Relaxed crystal structures

MnCuAl2 (P4/mmm), relaxed in r2SCAN:
{"group": "P4/mmm", "cell": {"a": 2.803, "c": 6.814}, "sites": [["Mn", "1a", 0, 0, 0], ["Cu", "1b", 0, 0, 0.5], ["Al", "2h", 0.5, 0.5, 0.2575]]}

LiMnAl2 (P4/mmm), relaxed in r2SCAN:
{"group": "P4/mmm", "cell": {"a": 2.921, "c": 6.822}, "sites": [["Mn", "1a", 0, 0, 0], ["Li", "1b", 0, 0, 0.5], ["Al", "2h", 0.5, 0.5, 0.2365]]}

MnAgAl2 (P4/mmm), relaxed in r2SCAN:
{"group": "P4/mmm", "cell": {"a": 2.828, "c": 7.51}, "sites": [["Mn", "1a", 0, 0, 0], ["Ag", "1b", 0, 0, 0.5], ["Al", "2h", 0.5, 0.5, 0.23]]}

MnZnAl2 (P4/mmm), relaxed in r2SCAN:
{"group": "P4/mmm", "cell": {"a": 2.768, "c": 7.557}, "sites": [["Mn", "1a", 0, 0, 0], ["Zn", "1b", 0, 0, 0.5], ["Al", "2h", 0.5, 0.5, 0.2359]]}
